Relaxed structures: Sr2Bi2O2S3

In Sr2Bi2O2S3, one O atom in 6 was replaced by P or Se. All runs used one cell of 27 atoms, in which the atoms and the lattice relaxed.

Sr2Bi2O2S3 (C2/m), relaxed in PBEsol+D3 (SIESTA):
{"group": "C2/m", "cell": {"a": 13.062, "b": 3.96, "c": 9.267, "beta": 124.36}, "sites": [["Bi", "4i", 0.1891, 0.5, 0.1235], ["O", "4i", 0.1866, 0.5, 0.3512], ["S", "2a", 0, 0, 0], ["S", "4i", 0.1272, 0.5, 0.7212], ["Sr", "4i", 0.0994, 0, 0.3929]]}

P substituting for O in Sr2Bi2O2S3 (C2/m), 1 in 6, spin-polarized, relaxed in HSE06 (our DFT code):
27
Lattice="-6.59 -5.9713 0.2555 -6.59 5.9713 0.2555 5.7439 0 -8.5963" pbc="T T T"
S -0.818 2.042 -8.202
S -7.408 -0.051 -7.947
Bi 0.975 0.048 -7.169
Bi -5.805 -1.99 -6.935
Bi -5.615 1.943 -6.914
Sr -1.841 -1.99 -5.789
O -0.345 -0.039 -5.562
S -4.177 3.981 -5.608
S -4.172 -4.038 -5.532
S -4.172 0.057 -5.532
O -6.935 2.029 -5.307
O -6.918 -1.99 -5.2
Sr -1.713 1.966 -5.206
Sr -8.303 0.024 -4.951
Sr 1.125 0.096 -3.513
Sr -5.465 1.894 -3.257
Sr -5.564 -1.99 -3.102
P -0.98 -1.99 -3
O -0.477 1.93 -3.039
O -7.067 0.061 -2.783
S -3.189 3.981 -2.181
S -3.517 -4.108 -1.713
S -3.517 0.128 -1.713
Bi -1.595 1.997 -1.297
Bi -8.185 -0.007 -1.042
Bi -2.077 -1.99 -0.756
S -6.349 -1.99 0.052

P substituting for O in Sr2Bi2O2S3 (C2/m), 1 in 6, spin-polarized, relaxed in PBEsol (our DFT code):
27
Lattice="-6.5301 -5.9471 0.2188 -6.5301 5.9471 0.2188 5.6533 0 -8.3381" pbc="T T T"
S -0.791 2.011 -8.113
S -7.321 -0.029 -7.894
Bi 0.962 0.037 -7.011
Bi -5.681 -1.982 -6.846
Bi -5.568 1.946 -6.793
Sr -1.845 -1.982 -5.682
S -4.137 -3.983 -5.43
S -4.137 0.019 -5.43
O -0.392 -0.035 -5.391
S -4.146 3.965 -5.401
O -6.923 2.017 -5.172
O -6.889 -1.982 -5.136
Sr -1.717 1.966 -5.099
Sr -8.247 0.016 -4.88
Sr 1.048 0.084 -3.34
Sr -5.513 -1.982 -3.079
Sr -5.482 1.898 -3.121
O -0.5 1.967 -2.973
P -1.051 -1.982 -2.949
O -7.031 0.016 -2.754
S -3.315 3.965 -1.955
S -3.508 -4.091 -1.648
S -3.508 0.127 -1.648
Bi -1.609 1.995 -1.198
Bi -8.139 -0.013 -0.979
Bi -2.032 -1.982 -0.665
S -6.223 -1.982 -0.021

P substituting for O in Sr2Bi2O2S3 (C2/m), 1 in 6, spin-polarized, relaxed in r2SCAN (our DFT code):
27
Lattice="-6.5933 -5.9916 0.2133 -6.5933 5.9916 0.2133 5.6959 0 -8.4895" pbc="T T T"
S -0.856 2.042 -8.184
S -7.449 -0.045 -7.97
Bi 0.939 0.047 -7.118
Bi -5.822 -1.997 -6.938
Bi -5.655 1.95 -6.905
Sr -1.88 -1.997 -5.768
S -4.217 3.994 -5.569
S -4.203 -4.031 -5.528
S -4.203 0.036 -5.528
O -0.392 -0.029 -5.506
O -6.986 2.026 -5.293
O -6.963 -1.997 -5.207
Sr -1.757 1.978 -5.151
Sr -8.351 0.019 -4.938
Sr 1.09 0.092 -3.443
Sr -5.504 1.905 -3.229
Sr -5.574 -1.997 -3.122
P -1.009 -1.997 -3.001
O -0.492 1.95 -3.004
O -7.086 0.047 -2.791
S -3.23 3.994 -2.17
S -3.524 -4.133 -1.734
S -3.524 0.138 -1.734
Bi -1.619 2.01 -1.254
Bi -8.212 -0.013 -1.041
Bi -2.077 -1.997 -0.749
S -6.314 -1.997 -0.005

P substituting for O in Sr2Bi2O2S3 (C2/m), 1 in 6, spin-polarized, relaxed in PBEsol+D3 (SIESTA):
27
Lattice="-6.5616 -5.962 0.1818 -6.5616 5.962 0.1818 5.6395 0 -8.1699" pbc="T T T"
Bi 0.946 0.029 -6.922
Bi -5.697 -1.987 -6.844
Bi -5.616 1.959 -6.74
Sr -1.886 -1.987 -5.616
S -4.163 -3.976 -5.395
S -4.163 0.001 -5.395
O -0.448 -0.038 -5.265
S -4.196 3.975 -5.272
O -6.97 -1.987 -5.107
O -7.01 2.025 -5.084
Sr -1.756 1.976 -5.019
Sr -8.317 0.012 -4.837
Sr 1.015 0.093 -3.239
Sr -5.558 -1.987 -3.092
Sr -5.547 1.895 -3.057
P -1.061 -1.987 -2.932
O -0.511 2.003 -2.924
O -7.073 -0.015 -2.742
S -3.409 3.975 -1.846
S -3.538 -4.104 -1.631
S -3.538 0.129 -1.631
Bi -1.645 2.004 -1.112
Bi -8.207 -0.017 -0.931
Bi -2.028 -1.987 -0.627
S -6.216 -1.987 -0.094
S -6.447 2.004 0.112
S -13.008 -0.017 0.294

Se substituting for O in Sr2Bi2O2S3 (C2/m), 1 in 6, relaxed in HSE06 (our DFT code):
27
Lattice="-6.6032 -5.9805 0.3079 -6.6032 5.9805 0.3079 5.8191 0 -8.7146" pbc="T T T"
S -0.807 2.046 -8.209
S -7.41 -0.053 -7.901
Bi 1.009 0.069 -7.256
Bi -5.774 -1.993 -6.896
Bi -5.594 1.925 -6.948
Sr -1.758 -1.993 -5.756
S -4.078 3.987 -5.803
S -4.125 -4.037 -5.552
S -4.125 0.05 -5.552
O -0.273 -0.032 -5.619
O -6.876 2.025 -5.311
Sr -1.678 1.969 -5.255
O -6.881 -1.993 -5.161
Sr -8.281 0.025 -4.947
Sr 1.159 0.162 -3.576
Sr -5.444 1.831 -3.269
O -0.471 1.943 -3.063
Sr -5.591 -1.993 -3.028
Se -0.77 -1.993 -2.973
O -7.074 0.05 -2.755
S -3.171 3.987 -2.27
S -3.552 -4.066 -1.666
S -3.552 0.079 -1.666
Bi -1.605 1.994 -1.331
Bi -8.208 -0.001 -1.023
Bi -2.051 -1.993 -0.737
S -6.44 -1.993 0.139

Se substituting for O in Sr2Bi2O2S3 (C2/m), 1 in 6, relaxed in PBEsol (our DFT code):
27
Lattice="-6.5486 -5.9482 0.271 -6.5486 5.9482 0.271 5.7325 0 -8.486" pbc="T T T"
S -0.802 2.015 -8.116
S -7.351 -0.032 -7.845
Bi 0.987 0.064 -7.129
Bi -5.562 1.919 -6.858
Bi -5.67 -1.983 -6.817
Sr -1.766 -1.983 -5.662
S -4.035 3.965 -5.665
S -4.097 -3.979 -5.461
S -4.097 0.013 -5.461
O -0.314 -0.03 -5.468
O -6.862 2.013 -5.197
Sr -1.679 1.958 -5.154
O -6.855 -1.983 -5.102
Sr -8.228 0.025 -4.883
Sr 1.103 0.147 -3.439
Sr -5.445 1.835 -3.168
Sr -5.547 -1.983 -3.007
O -0.485 1.958 -3.005
Se -0.834 -1.983 -2.93
O -7.033 0.025 -2.734
S -3.272 3.965 -2.112
S -3.555 -4.046 -1.603
S -3.555 0.08 -1.603
Bi -1.622 1.981 -1.247
Bi -8.17 0.001 -0.976
Bi -2.028 -1.983 -0.642
S -6.33 -1.983 0.072

Se substituting for O in Sr2Bi2O2S3 (C2/m), 1 in 6, relaxed in r2SCAN (our DFT code):
27
Lattice="-6.6061 -5.9949 0.2692 -6.6061 5.9949 0.2692 5.775 0 -8.6203" pbc="T T T"
S -0.841 2.043 -8.194
S -7.447 -0.045 -7.924
Bi 0.975 0.068 -7.214
Bi -5.784 -1.998 -6.904
Bi -5.631 1.93 -6.945
S -4.113 3.997 -5.761
Sr -1.795 -1.998 -5.739
O -0.315 -0.023 -5.571
S -4.152 -4.025 -5.545
S -4.152 0.029 -5.545
O -6.921 2.021 -5.302
O -6.919 -1.998 -5.173
Sr -1.714 1.976 -5.21
Sr -8.32 0.022 -4.941
Sr 1.132 0.153 -3.519
Sr -5.474 1.845 -3.25
Sr -5.597 -1.998 -3.052
Se -0.809 -1.998 -2.976
O -0.485 1.955 -3.036
O -7.091 0.043 -2.767
S -3.212 3.997 -2.26
S -3.565 -4.081 -1.68
S -3.565 0.085 -1.68
Bi -1.627 2 -1.297
Bi -8.233 -0.001 -1.027
Bi -2.057 -1.998 -0.722
S -6.409 -1.998 0.087

Se substituting for O in Sr2Bi2O2S3 (C2/m), 1 in 6, relaxed in PBEsol+D3 (SIESTA):
27
Lattice="-6.5751 -5.9757 0.2247 -6.5751 5.9757 0.2247 5.7054 0 -8.2666" pbc="T T T"
Bi 0.973 0.052 -6.996
Bi -5.661 -1.992 -6.834
Bi -5.602 1.94 -6.771
Sr -1.812 -1.992 -5.57
S -4.122 -3.975 -5.407
S -4.122 -0.009 -5.407
S -4.099 3.984 -5.444
O -0.377 -0.022 -5.318
O -6.937 -1.992 -5.101
O -6.952 2.014 -5.093
Sr -1.714 1.975 -5.083
Sr -8.289 0.017 -4.859
Sr 1.042 0.164 -3.283
Sr -5.533 1.828 -3.059
Sr -5.59 -1.992 -3.046
O -0.524 2.022 -2.952
Se -0.86 -1.992 -2.889
O -7.1 -0.03 -2.727
S -3.434 3.984 -1.848
S -3.568 -4.051 -1.591
S -3.568 0.067 -1.591
Bi -1.663 1.998 -1.141
Bi -8.239 -0.006 -0.916
Bi -2.032 -1.992 -0.577
S -6.306 -1.992 -0.013
S -6.486 2.002 0.192
S -13.061 -0.01 0.416
